Relaxed structures from a DFT study of Cl at the asymmetric 82° grain boundary (-1 3 -2)/(-1 0 1) in C54 TiSi2

They can include metastable forms and reference structures, such as a clean host or a free molecule. Learned potentials proposed many of the starting structures, and made any amorphous part.

The guest in the perfect crystal (ClSi96Ti48), relaxed in r2SCAN:
145
Lattice="12.6842 0 0 5.9324 12.5747 0 -0.2075 6.6507 12.6045" pbc="T T T"
Si 16.545 10.199 0.035
Si 8.397 1.764 0.053
Si 6.361 5.686 0.328
Si 7.993 12.35 0.432
Si 12.472 3.966 0.456
Ti 3.939 7.421 0.548
Si 10.253 8.17 0.458
Ti 6.142 3.186 0.597
Ti 14.327 11.626 0.578
Ti 12.473 1.243 0.973
Ti 10.236 5.434 0.989
Ti 8.036 9.657 1.032
Si 3.895 4.701 1.142
Si 14.337 8.906 1.117
Si 12.073 13.077 1.113
Si 10.228 2.696 1.514
Si 5.733 11.108 1.516
Si 3.884 2.087 1.627
Si 14.335 6.296 1.626
Si 8.028 6.958 1.568
Si 12.085 10.476 1.625
Si 7.979 4.242 2.043
Si 16.149 12.669 2.012
Si 5.73 8.433 2.091
Ti 1.643 3.567 2.154
Ti 12.09 7.758 2.16
Ti 9.822 11.935 2.153
Ti 7.97 1.543 2.549
Ti 16.172 9.941 2.549
Ti 5.716 5.732 2.64
Si 7.578 13.44 2.644
Si 12.078 5.032 2.689
Si 9.852 9.217 2.717
Si 5.712 2.996 3.096
Si 3.481 7.211 3.077
Si 13.916 11.399 3.078
Si 12.069 2.408 3.19
Si 9.845 6.596 3.22
Si 7.571 10.796 3.221
Si 3.474 4.59 3.596
Si 13.919 8.781 3.593
Si 11.655 12.966 3.588
Ti 9.823 3.88 3.731
Ti 5.297 12.259 3.716
Ti 7.584 8.078 3.771
Ti 13.91 6.057 4.127
Ti 11.673 10.251 4.13
Ti 9.408 14.434 4.123
Si 7.585 5.349 4.281
Si 5.313 9.559 4.282
Si 15.738 13.725 4.254
Si 1.211 3.347 4.633
Si 11.67 7.538 4.66
Si 9.433 11.699 4.653
Si 7.555 2.717 4.769
Si 5.323 6.945 4.804
Si 15.753 11.116 4.77
Si 7.216 13.125 5.026
Si 11.645 4.92 5.158
Si 9.422 9.095 5.185
Ti 5.326 4.206 5.306
Ti 3.073 8.399 5.302
Ti 13.496 12.573 5.297
Ti 9.41 6.381 5.705
Ti 7.165 10.547 5.718
Ti 17.564 14.762 5.662
Si 3.076 5.688 5.827
Si 13.511 9.863 5.834
Si 11.251 14.041 5.836
Si 9.354 3.645 6.21
Si 4.923 12.049 6.228
Si 13.513 7.256 6.334
Si 7.163 7.834 6.255
Si 9.09 15.704 6.328
Si 11.241 11.407 6.351
Si 7.16 5.22 6.748
Si 4.911 9.407 6.749
Si 15.336 13.599 6.736
Ti 0.817 4.547 6.859
Ti 11.257 8.704 6.886
Ti 8.99 12.879 6.878
Si 6.987 14.486 6.923
Ti 4.909 6.683 7.286
Ti 15.347 10.87 7.26
Ti 13.086 15.063 7.277
Si 11.262 6.031 7.416
Si 9.001 10.153 7.423
Si 2.67 8.159 7.799
Si 13.034 12.375 7.77
Si 17.119 16.092 7.806
Si 10.87 16.546 7.812
Si 8.998 7.543 7.932
Si 6.736 11.703 7.949
Si 2.676 5.56 8.296
Si 13.089 9.738 8.313
Si 10.823 13.915 8.316
Ti 9.002 4.826 8.453
Ti 6.744 9.001 8.471
Ti 4.492 13.193 8.452
Ti 13.098 7.089 8.833
Ti 8.55 15.382 8.823
Ti 10.823 11.186 8.852
Si 6.749 6.274 8.991
Si 4.482 10.438 8.993
Si 14.938 14.656 8.995
Cl 6.254 14.61 9.252
Si 6.375 17.134 9.334
Si 10.83 8.464 9.384
Si 14.77 11.965 9.438
Si 8.588 12.599 9.417
Si 4.498 7.837 9.51
Si 12.681 16.22 9.505
Si 10.838 5.874 9.889
Si 8.606 9.998 9.888
Ti 2.233 9.292 10.037
Ti 12.668 13.506 10.028
Ti 10.424 17.686 10.03
Ti 8.594 7.273 10.427
Ti 16.842 15.666 10.384
Ti 6.344 11.363 10.484
Si 2.241 6.576 10.552
Si 12.646 10.757 10.572
Si 10.411 14.957 10.561
Si 3.754 12.74 10.876
Si 14.519 17.14 10.941
Si 6.348 8.694 10.967
Si 12.671 8.164 11.088
Si 10.451 12.331 11.093
Si 8.175 16.538 11.092
Si 5.726 13.679 11.177
Si 6.344 6.101 11.472
Si 4.085 10.265 11.501
Si 14.518 14.516 11.473
Ti 10.433 9.595 11.622
Ti 5.926 18.032 11.607
Ti 8.21 13.771 11.682
Ti 4.09 7.57 12.004
Ti 14.495 11.743 12.018
Ti 12.286 15.96 11.999
Si 10.428 6.878 12.146
Si 8.243 10.997 12.157
Si 5.897 15.583 12.358
Si 1.832 9.031 12.54
Si 12.276 13.24 12.535
Si 10.041 17.424 12.53

The guest in the perfect crystal (ClSi96Ti48), relaxed in r2SCAN:
145
Lattice="12.6842 0 0 5.9324 12.5747 0 -0.2075 6.6507 12.6045" pbc="T T T"
Si 8.379 1.771 0.071
Si 6.155 5.96 0.099
Si 16.547 10.185 0.078
Si 7.983 12.325 0.449
Si 12.464 3.96 0.45
Si 10.243 8.159 0.477
Ti 6.139 3.252 0.604
Ti 3.889 7.449 0.608
Ti 14.308 11.632 0.601
Ti 12.464 1.231 0.96
Ti 10.226 5.429 1.001
Ti 8 9.625 1.015
Si 3.89 4.718 1.135
Si 14.326 8.918 1.143
Si 12.062 13.103 1.138
Si 10.204 2.712 1.512
Si 7.98 6.901 1.541
Si 5.726 11.088 1.51
Si 14.336 6.313 1.635
Si 3.884 2.098 1.655
Si 12.065 10.485 1.653
Si 7.971 4.277 2.042
Si 16.129 12.667 2.013
Ti 1.649 3.577 2.092
Si 5.719 8.444 2.087
Ti 12.079 7.766 2.182
Ti 9.81 11.943 2.182
Ti 7.959 1.551 2.572
Ti 5.721 5.742 2.577
Ti 16.159 9.948 2.578
Si 7.567 13.45 2.642
Si 12.07 5.065 2.688
Si 9.832 9.215 2.719
Si 5.714 3.013 3.105
Si 3.48 7.222 3.104
Si 13.896 11.408 3.106
Si 12.023 2.352 3.164
Si 9.821 6.612 3.217
Si 7.564 10.776 3.215
Si 3.47 4.609 3.589
Si 13.908 8.806 3.618
Si 11.644 12.977 3.614
Ti 9.814 3.875 3.742
Ti 5.261 12.227 3.699
Ti 7.575 8.066 3.758
Ti 13.906 6.123 4.134
Ti 11.654 10.257 4.153
Ti 9.358 14.462 4.182
Si 7.577 5.343 4.275
Si 5.304 9.534 4.299
Si 15.729 13.713 4.273
Si 1.011 3.62 4.407
Si 11.652 7.545 4.678
Si 9.435 11.685 4.695
Si 7.565 2.72 4.801
Si 5.325 6.929 4.795
Si 15.733 11.111 4.806
Si 7.189 12.956 4.981
Si 11.6 4.962 5.178
Si 9.413 9.082 5.189
Ti 5.346 4.217 5.317
Ti 3.067 8.39 5.331
Ti 13.488 12.575 5.336
Ti 9.408 6.364 5.713
Ti 7.163 10.504 5.728
Ti 17.563 14.764 5.654
Si 3.072 5.696 5.835
Si 13.497 9.86 5.863
Si 11.255 14.019 5.863
Si 9.391 3.629 6.242
Si 7.17 7.796 6.247
Si 4.915 11.998 6.244
Si 7.359 14.855 6.17
Si 13.494 7.266 6.368
Si 11.254 11.394 6.394
Si 9.332 15.797 6.455
Si 7.194 5.202 6.764
Si 4.916 9.385 6.783
Si 15.362 13.577 6.775
Ti 0.813 4.599 6.851
Ti 11.247 8.687 6.909
Ti 8.932 12.868 6.951
Ti 4.924 6.668 7.299
Ti 15.35 10.848 7.305
Ti 13.106 15.028 7.307
Si 11.236 5.962 7.447
Si 9.002 10.086 7.446
Si 2.659 8.123 7.826
Si 13.091 12.315 7.83
Si 17.187 15.934 7.919
Si 11 16.567 7.897
Si 9.011 7.496 7.952
Si 6.712 11.399 8.001
Cl 6.836 13.923 8.09
Si 2.675 5.523 8.343
Si 13.092 9.686 8.344
Si 10.835 13.88 8.34
Ti 9.018 4.774 8.483
Ti 6.743 8.871 8.503
Ti 4.539 13.152 8.513
Ti 13.097 6.959 8.865
Ti 10.839 11.134 8.883
Ti 8.599 15.344 8.88
Si 6.752 6.221 9.022
Si 4.48 10.398 9.04
Si 14.95 14.62 9.019
Si 10.843 8.417 9.404
Si 6.355 16.833 9.386
Si 4.487 7.801 9.536
Si 14.902 11.988 9.522
Si 8.655 12.441 9.531
Si 12.739 16.16 9.564
Si 10.84 5.807 9.912
Si 8.579 9.928 9.92
Ti 2.247 9.276 10.05
Ti 12.687 13.472 10.058
Ti 10.427 17.665 10.075
Ti 8.584 7.256 10.449
Si 6.096 14.042 10.421
Ti 6.34 11.411 10.477
Ti 16.782 15.656 10.458
Si 2.246 6.552 10.587
Si 12.681 10.74 10.587
Si 10.437 14.935 10.6
Si 6.328 8.703 11.001
Si 3.997 12.829 11.008
Si 14.532 17.128 10.985
Si 12.678 8.126 11.081
Si 10.488 12.315 11.126
Si 8.166 16.484 11.106
Si 6.33 6.096 11.502
Si 4.081 10.271 11.509
Si 14.522 14.494 11.499
Ti 10.431 9.579 11.63
Ti 5.924 17.988 11.617
Ti 8.21 13.772 11.675
Ti 4.084 7.561 12.033
Ti 14.515 11.753 12.03
Ti 12.277 15.961 12.038
Si 10.419 6.865 12.151
Si 8.197 11.039 12.178
Si 5.873 15.412 12.31
Si 1.834 9.015 12.532
Si 12.286 13.243 12.567
Si 10.02 17.418 12.565
